Relaxed structures: Pm-3m ZrRu(111) on I4/mmm WSi2(110)

1 cell of ZrRu(111) on 1 of WSi2(110), with [1-10] along [1-11]; the film is strained by −1.6% and −2.2% in the plane and +2.4% along its normal. The learned potential PET-MAD placed the film on the substrate, for up to three pairs of terminations. DFT then relaxed up to 6 Å on each side of the interface, with the rest of the substrate held and the rest of the film rigid, and the same atoms of each slab alone.

The strained slab of Pm-3m ZrRu(111) alone (7 Ru and 7 Zr atoms), relaxed in r2SCAN+rVV10:
14
Lattice="4.508 0 0 -2.2313 3.917 0 0 0 25.6" pbc="T T F"
Ru 1.193 1.942 6.78
Zr -1.05 3.247 7.397
Ru 3.442 0.636 8.41
Zr 1.197 1.941 9.307
Ru -1.044 3.244 10.287
Zr 3.447 0.634 11.227
Ru 1.205 1.937 12.196
Zr -1.041 3.242 13.159
Ru 3.453 0.628 14.126
Zr 1.209 1.934 15.096
Ru -1.036 3.237 16.066
Zr 3.458 0.625 17.063
Ru 1.212 1.929 17.842
Zr -1.026 3.232 18.815
